Relaxed structures from a DFT study of an N dangling bond (backed by three Ga) near the interface of Al2O3 on GaN(0001)

They can include metastable forms and reference structures, such as a clean host or a free molecule. Learned potentials proposed many of the starting structures, and made any amorphous part.

A reaction's end (Al52Ga75H6N75O79), relaxed in HSE06:
287
Lattice="11.4785 0 0 -0.4415 11.47 0 -0.3313 -0.3754 23.6772" pbc="T T T"
N 7.865 5.485 0.048
N 0.792 10.092 0.039
N 8.765 2.462 0.119
N 2.534 4.009 0.086
N 6.961 8.546 0.148
N 0.344 1.692 0.2
N 10.982 4.8 0.153
N 4.737 6.277 0.191
N 3.901 9.371 0.199
N 6.546 0.169 0.28
N 1.688 7.071 0.269
N 10.045 7.832 0.286
N 9.154 10.889 0.272
Ga 5.158 1.484 0.682
Ga 2.165 2.198 0.707
Ga 7.364 3.733 0.673
Ga 2.541 10.634 0.747
Ga 10.496 3.021 0.788
Ga 4.317 4.473 0.758
Ga 1.246 5.253 0.826
Ga 9.578 6.005 0.803
Ga 6.559 6.742 0.77
Ga 3.477 7.585 0.842
Ga 0.339 8.361 0.835
Ga 5.671 9.818 0.838
Ga 10.964 11.339 0.795
Ga 8.316 0.736 0.859
Ga 8.683 9.081 0.877
N 5.187 1.447 2.669
N 2.117 2.206 2.677
N 10.511 2.978 2.733
N 7.401 3.726 2.677
N 4.313 4.492 2.718
N 6.535 6.787 2.733
N 2.542 10.628 2.712
N 10.956 11.378 2.739
N 8.298 0.696 2.784
N 1.239 5.269 2.762
N 9.616 6.018 2.755
N 3.439 7.569 2.773
N 0.355 8.335 2.771
N 8.725 9.094 2.803
N 5.651 9.853 2.772
Ga 3.435 0.94 3.348
Ga 5.646 3.218 3.337
Ga 6.513 0.187 3.366
Ga 0.359 1.699 3.364
Ga 8.733 2.488 3.376
Ga 2.556 3.978 3.37
Ga 10.948 4.756 3.393
Ga 7.845 5.498 3.359
Ga 4.768 6.276 3.362
Ga 1.674 7.051 3.405
Ga 10.059 7.806 3.39
Ga 6.961 8.567 3.407
Ga 3.871 9.364 3.381
Ga 0.797 10.116 3.403
Ga 9.184 10.884 3.4
N 6.522 0.183 5.316
N 3.427 0.937 5.306
N 0.352 1.693 5.32
N 8.745 2.471 5.33
N 5.647 3.225 5.297
N 2.544 3.983 5.326
N 10.947 4.75 5.346
N 7.852 5.516 5.312
N 4.762 6.29 5.315
N 10.066 7.809 5.34
N 6.971 8.587 5.349
N 3.869 9.359 5.33
N 0.787 10.107 5.347
N 9.189 10.881 5.347
N 1.666 7.045 5.35
Ga 5.19 1.448 5.949
Ga 4.319 4.5 5.93
Ga -0.084 -0.083 5.995
Ga 8.292 0.682 5.961
Ga 2.108 2.201 5.978
Ga 10.514 2.963 5.981
Ga 7.41 3.738 5.952
Ga 1.229 5.261 5.992
Ga 9.614 6.025 5.966
Ga 6.534 6.794 5.951
Ga 3.436 7.568 5.955
Ga 0.346 8.323 5.99
Ga 8.749 9.092 5.975
Ga 5.639 9.871 5.958
Ga 2.546 10.631 5.978
N 8.296 0.67 7.913
N 5.177 1.451 7.895
N 2.099 2.201 7.937
N 10.522 2.952 7.94
N 7.416 3.74 7.9
N 4.315 4.511 7.872
N 9.61 6.021 7.916
N 6.544 6.813 7.894
N 3.429 7.574 7.904
N 0.35 8.314 7.942
N 8.768 9.091 7.923
N 5.635 9.881 7.904
N 2.535 10.63 7.925
N -0.071 -0.094 7.95
N 1.22 5.26 7.962
Ga 8.739 2.454 8.537
Ga 5.637 3.235 8.501
Ga 2.573 3.979 8.545
Ga 4.771 6.299 8.488
Ga 6.981 8.616 8.51
Ga 3.866 9.365 8.538
Ga 6.515 0.203 8.55
Ga 3.424 0.933 8.584
Ga 0.352 1.67 8.63
Ga 10.907 4.748 8.577
Ga 7.846 5.527 8.555
Ga 1.679 7.056 8.575
Ga 10.068 7.788 8.583
Ga 0.793 10.084 8.614
Ga 9.197 10.88 8.575
N 5.633 3.258 10.425
N 4.785 6.32 10.41
N 6.993 8.667 10.441
N 6.49 0.249 10.496
N 3.399 0.93 10.538
N 8.741 2.458 10.472
N 2.6 3.978 10.506
N 7.817 5.533 10.515
N 10.073 7.753 10.537
N 3.854 9.378 10.478
N 9.221 10.887 10.522
N 0.347 1.639 10.627
N 10.876 4.745 10.55
N 1.699 7.03 10.559
N 0.806 10.02 10.578
Ga 7.391 3.72 11.048
Ga 1.223 5.218 11.003
Ga 10.474 2.931 11.139
Ga 4.378 4.557 11.069
Ga 6.516 6.871 11.061
Ga 3.493 7.588 11.078
Ga 8.777 9.11 11.085
Ga 5.636 9.922 11.051
Ga 8.283 0.675 11.163
Ga 5.152 1.523 11.158
Ga 2.124 2.218 11.208
Ga 2.541 10.617 11.208
Ga 9.536 6.021 11.268
Ga 0.341 8.238 11.251
Ga -0.507 11.274 11.292
H 8.323 0.64 12.702
O 1.082 5.036 12.834
O 6.596 7.386 12.823
O 4.809 1.933 12.927
O 7.31 3.377 12.871
O 4.752 4.772 12.919
O 3.889 7.506 12.877
O 9.084 8.965 12.915
O 5.344 9.988 12.867
O 1.83 2.469 13.048
O 10.384 3.008 13.074
O 9.038 6.135 13.13
O -0.238 10.717 13.088
O 2.563 10.846 13.097
O 0.227 7.86 13.163
Al 5.592 3.302 13.739
Al 8.153 7.674 13.654
Al 0.493 3.598 13.787
Al 5.306 8.373 13.793
Al 8.715 2.904 13.879
Al 4.023 6.073 13.909
Al 0.824 6.38 13.939
Al 4.178 10.877 13.923
Al 10.579 9.216 14.058
Al 1.129 11.156 14.31
Al 2.811 2.413 14.544
O 8.641 1.333 14.744
O 2.421 6.204 14.75
O -0.302 5.234 14.825
O 6.973 8.613 14.841
Al 9.328 5.737 14.914
O 5.507 0.47 15.002
O 4.107 3.582 15.001
O 5.087 6.858 15.044
O 4.259 9.41 14.958
O 9.634 7.623 15.102
O 0.397 0.796 15.168
O 3.009 0.767 15.236
O 6.639 2.972 15.224
O 8.962 4.019 15.176
O 0.708 9.644 15.233
O 9.448 10.248 15.202
Al 10.128 0.505 15.365
O 1.328 3.156 15.361
Al 7.005 1.168 15.575
O 7.521 5.938 15.66
Al 7.973 9.627 15.919
Al 6.499 7.32 16.111
Al 7.454 4.218 16.286
Al 4.477 0.84 16.492
Al 2.405 6.487 16.5
O 7.256 11.083 16.516
Al 0.604 1.972 16.637
Al -0.172 5.055 16.629
Al 4.06 9.147 16.642
Al 4.336 3.957 16.726
O 10.308 1.432 16.844
O 2.57 8.216 16.828
O 0.735 6.485 16.89
Al 0.972 9.111 16.885
O 9.719 5.821 16.958
Al 9.615 7.604 17.02
O 7.967 8.277 17.077
O 6.137 1.404 17.197
O 3.816 2.367 17.301
O 5.32 8.05 17.332
O 5.914 4.51 17.368
O 3.216 5.21 17.398
O 10.765 8.899 17.43
O 3.941 10.744 17.435
O -0.028 3.546 17.509
O 8.498 3.816 17.767
Al 7.142 0.317 18.042
Al 9.536 2.448 18.026
O 1.479 1.396 18.123
O 1.546 9.864 18.474
O 8.467 1.163 18.746
Al 9.061 5.35 18.7
Al 3.311 2.335 18.992
O 9.69 7.22 18.996
Al 5.053 7.668 19.044
Al 10.269 9.309 19.108
Al 1.514 -0.014 19.207
Al 5.89 4.645 19.192
O 5.89 10.706 19.178
O 2.129 3.68 19.349
O 8.674 10.113 19.349
Al 4.053 10.626 19.318
O -0.648 11.026 19.315
Al 0.296 3.467 19.383
O 10.719 4.972 19.434
Al 2.917 5.325 19.365
O 4.629 6.007 19.387
O 1.666 6.648 19.448
O 3.723 8.795 19.396
O 10.528 2.204 19.509
O 3.39 0.609 19.593
Al 1.928 8.447 19.649
Al 9.837 0.499 19.676
O 4.807 3.29 19.693
O 7.535 5.184 19.707
Al -0.198 6.673 19.802
Al 7.112 9.63 19.836
O 6.482 8.047 19.93
O 0.105 8.509 20.066
O 1.566 -0.274 21.135
H 6.233 0.049 21.316
H 6.504 0.74 21.317
O 6.886 2.557 21.338
O 0.549 3.63 21.314
O 3.03 5.151 21.306
O 3.913 10.591 21.294
O 9.288 0.641 21.409
O 3.412 2.296 21.55
O 5.762 4.878 21.549
O 2.015 8.637 21.474
Al 5.239 3.058 21.577
O 9.07 3.924 21.604
Al 7.593 5.07 21.641
O 10.819 6.349 21.558
O 7.261 9.702 21.609
Al 3.151 0.462 21.666
O 8.025 6.886 21.728
O 4.807 7.666 21.748
O 10.026 9.264 21.74
Al 0.464 9.594 21.764
Al 8.456 2.23 21.917
Al 2.241 3.649 21.87
Al 6.631 8.029 21.881
Al 10.673 4.57 21.953
Al 4.434 5.941 22.011
Al 3.633 9.001 22.023
Al 9.622 7.52 22.135
Al 8.753 10.473 22.128
H 6.263 -0.244 22.941
H -0.007 1.301 22.859
H 1.355 6.722 22.928
N 3.095 0.515 23.649
N 5.264 2.866 23.648

A reaction's end (Al52Ga75H6N75O79), relaxed in HSE06:
287
Lattice="11.4785 0 0 -0.4415 11.47 0 -0.3313 -0.3754 23.6772" pbc="T T T"
N 7.865 5.485 0.047
N 0.792 10.092 0.039
N 8.765 2.462 0.119
N 2.534 4.009 0.086
N 6.961 8.546 0.148
N 0.344 1.692 0.2
N 10.982 4.8 0.153
N 4.737 6.277 0.191
N 3.901 9.371 0.199
N 6.546 0.169 0.28
N 1.688 7.071 0.268
N 10.045 7.832 0.286
N 9.154 10.889 0.271
Ga 5.158 1.484 0.682
Ga 2.165 2.198 0.707
Ga 7.364 3.733 0.673
Ga 2.541 10.634 0.747
Ga 10.496 3.021 0.788
Ga 4.316 4.473 0.758
Ga 1.245 5.252 0.826
Ga 9.578 6.004 0.803
Ga 6.559 6.742 0.77
Ga 3.477 7.585 0.842
Ga 0.339 8.361 0.835
Ga 5.671 9.818 0.837
Ga 10.964 11.339 0.795
Ga 8.316 0.735 0.859
Ga 8.683 9.081 0.877
N 5.187 1.447 2.67
N 2.117 2.206 2.677
N 10.511 2.978 2.733
N 7.401 3.726 2.676
N 4.313 4.491 2.718
N 6.535 6.787 2.733
N 2.542 10.627 2.712
N 10.956 11.378 2.739
N 8.297 0.696 2.784
N 1.239 5.268 2.761
N 9.616 6.018 2.755
N 3.439 7.569 2.773
N 0.355 8.334 2.771
N 8.725 9.093 2.802
N 5.651 9.853 2.772
Ga 3.435 0.939 3.348
Ga 5.646 3.218 3.337
Ga 6.513 0.187 3.365
Ga 0.359 1.698 3.364
Ga 8.733 2.488 3.376
Ga 2.556 3.978 3.37
Ga 10.948 4.756 3.393
Ga 7.845 5.498 3.359
Ga 4.768 6.276 3.362
Ga 1.674 7.051 3.405
Ga 10.059 7.806 3.39
Ga 6.961 8.567 3.407
Ga 3.871 9.364 3.381
Ga 0.797 10.116 3.403
Ga 9.184 10.884 3.4
N 6.522 0.183 5.316
N 3.427 0.937 5.306
N 0.352 1.693 5.32
N 8.745 2.471 5.33
N 5.647 3.225 5.297
N 2.544 3.983 5.326
N 10.947 4.75 5.345
N 7.852 5.516 5.312
N 4.762 6.29 5.315
N 1.666 7.044 5.35
N 10.066 7.808 5.34
N 6.971 8.587 5.349
N 3.869 9.359 5.329
N 0.787 10.107 5.347
N 9.189 10.881 5.347
Ga 5.19 1.447 5.949
Ga 4.319 4.5 5.929
Ga -0.084 -0.084 5.995
Ga 8.293 0.681 5.961
Ga 2.108 2.201 5.978
Ga 10.514 2.963 5.98
Ga 7.41 3.738 5.952
Ga 1.229 5.261 5.991
Ga 9.614 6.024 5.966
Ga 6.534 6.794 5.95
Ga 3.436 7.568 5.955
Ga 0.346 8.323 5.99
Ga 8.749 9.091 5.974
Ga 5.639 9.87 5.958
Ga 2.546 10.63 5.977
N -0.071 -0.095 7.95
N 8.296 0.669 7.913
N 5.177 1.45 7.895
N 2.099 2.2 7.937
N 10.522 2.951 7.94
N 7.416 3.74 7.9
N 4.315 4.511 7.872
N 9.61 6.021 7.915
N 6.544 6.812 7.894
N 3.429 7.574 7.903
N 0.35 8.313 7.942
N 8.768 9.091 7.923
N 5.635 9.881 7.904
N 2.535 10.63 7.925
N 1.22 5.26 7.961
Ga 8.739 2.453 8.536
Ga 5.637 3.235 8.501
Ga 2.573 3.978 8.545
Ga 4.771 6.299 8.488
Ga 6.981 8.616 8.51
Ga 3.866 9.365 8.538
Ga 6.515 0.202 8.55
Ga 3.425 0.932 8.584
Ga 0.352 1.67 8.63
Ga 10.907 4.748 8.577
Ga 7.846 5.527 8.555
Ga 1.679 7.056 8.575
Ga 10.069 7.788 8.583
Ga 0.793 10.084 8.614
Ga 9.197 10.88 8.575
N 5.633 3.258 10.425
N 4.785 6.319 10.409
N 6.993 8.667 10.441
N 6.49 0.248 10.496
N 3.399 0.929 10.538
N 8.741 2.458 10.472
N 2.6 3.978 10.506
N 10.877 4.745 10.55
N 7.817 5.533 10.515
N 10.073 7.753 10.537
N 3.854 9.378 10.478
N 9.221 10.887 10.522
N 0.347 1.639 10.626
N 1.699 7.03 10.559
N 0.806 10.02 10.578
Ga 7.391 3.72 11.048
Ga 1.223 5.218 11.003
Ga 10.474 2.931 11.138
Ga 4.378 4.557 11.069
Ga 6.516 6.87 11.061
Ga 3.493 7.587 11.078
Ga 8.777 9.11 11.085
Ga 5.636 9.922 11.05
Ga 8.283 0.675 11.162
Ga 5.152 1.523 11.158
Ga 2.124 2.218 11.208
Ga 2.541 10.617 11.208
Ga 9.536 6.021 11.268
Ga 0.341 8.238 11.25
Ga -0.507 11.273 11.291
H 8.323 0.641 12.702
O 1.082 5.036 12.834
O 6.596 7.386 12.823
O 4.809 1.933 12.927
O 7.31 3.376 12.871
O 4.753 4.771 12.918
O 3.889 7.505 12.877
O 9.084 8.965 12.915
O 5.345 9.987 12.867
O 1.83 2.469 13.048
O 10.384 3.008 13.074
O 9.038 6.135 13.13
O -0.238 10.717 13.088
O 2.564 10.846 13.097
O 0.227 7.86 13.163
Al 5.592 3.302 13.739
Al 8.153 7.674 13.654
Al 0.492 3.598 13.787
Al 5.306 8.371 13.793
Al 8.715 2.903 13.879
Al 4.023 6.072 13.91
Al 0.824 6.38 13.939
Al 4.178 10.875 13.922
Al 10.579 9.216 14.058
Al 1.129 11.156 14.31
Al 2.81 2.414 14.544
O 8.641 1.333 14.744
O 2.421 6.204 14.75
O -0.302 5.234 14.824
O 6.973 8.612 14.841
Al 9.328 5.736 14.913
O 5.507 0.469 15.002
O 4.107 3.582 15
O 5.087 6.858 15.044
O 4.259 9.409 14.958
O 9.635 7.622 15.102
O 0.396 0.796 15.168
O 3.008 0.768 15.237
O 6.639 2.972 15.223
O 8.962 4.018 15.176
O 0.708 9.644 15.233
O 9.448 10.247 15.202
Al 10.128 0.504 15.365
O 1.328 3.156 15.362
Al 7.005 1.167 15.575
O 7.521 5.938 15.659
Al 7.973 9.626 15.919
Al 6.499 7.32 16.111
Al 7.455 4.217 16.286
Al 4.477 0.84 16.491
Al 2.405 6.487 16.5
O 7.256 11.082 16.516
Al 0.604 1.97 16.637
Al -0.173 5.053 16.629
Al 4.06 9.146 16.642
Al 4.336 3.957 16.726
O 10.308 1.43 16.845
O 2.569 8.215 16.828
O 0.735 6.483 16.891
Al 0.972 9.112 16.885
O 9.719 5.82 16.958
Al 9.615 7.603 17.02
O 7.967 8.277 17.077
O 6.137 1.404 17.197
O 3.816 2.367 17.301
O 5.32 8.05 17.332
O 5.915 4.51 17.368
O 3.216 5.209 17.398
O 10.765 8.898 17.43
O 3.941 10.743 17.434
O -0.031 3.544 17.509
O 8.498 3.815 17.767
Al 7.143 0.317 18.042
Al 9.538 2.448 18.025
O 1.479 1.395 18.122
O 1.547 9.864 18.474
O 8.467 1.163 18.746
Al 9.061 5.35 18.7
Al 3.312 2.335 18.993
O 9.691 7.22 18.996
Al 5.053 7.668 19.044
Al 10.269 9.308 19.108
Al 1.514 -0.014 19.207
Al 5.89 4.645 19.193
O 5.89 10.706 19.177
O 2.129 3.679 19.349
O 8.674 10.112 19.347
Al 4.053 10.626 19.318
O -0.648 11.026 19.316
Al 0.296 3.466 19.383
O 10.719 4.971 19.435
Al 2.917 5.324 19.365
O 4.63 6.006 19.388
O 1.667 6.648 19.449
O 3.724 8.795 19.396
O 10.529 2.203 19.51
O 3.39 0.609 19.593
Al 1.928 8.446 19.649
Al 9.837 0.498 19.675
O 4.807 3.29 19.693
O 7.535 5.183 19.707
Al -0.198 6.672 19.802
Al 7.113 9.629 19.835
O 6.482 8.046 19.93
O 0.105 8.508 20.066
O 1.566 -0.275 21.135
H 6.243 0.041 21.32
H 6.511 0.734 21.317
O 6.885 2.554 21.336
O 0.549 3.629 21.314
O 3.03 5.15 21.306
O 3.913 10.592 21.295
O 9.288 0.64 21.408
O 3.412 2.296 21.549
O 5.762 4.877 21.549
O 2.016 8.637 21.474
Al 5.24 3.057 21.577
O 9.069 3.923 21.604
Al 7.594 5.07 21.641
O 10.819 6.348 21.558
O 7.263 9.7 21.608
Al 3.151 0.462 21.666
O 8.025 6.885 21.728
O 4.808 7.666 21.747
O 10.027 9.263 21.74
Al 0.465 9.594 21.764
Al 8.455 2.229 21.917
Al 2.241 3.649 21.87
Al 6.631 8.028 21.88
Al 10.673 4.57 21.953
Al 4.434 5.941 22.01
Al 3.633 9.001 22.023
Al 9.622 7.52 22.135
Al 8.754 10.472 22.128
H 6.262 -0.241 22.941
H -0.007 1.301 22.858
H 1.355 6.721 22.928
N 3.095 0.515 23.649
N 5.264 2.865 23.648
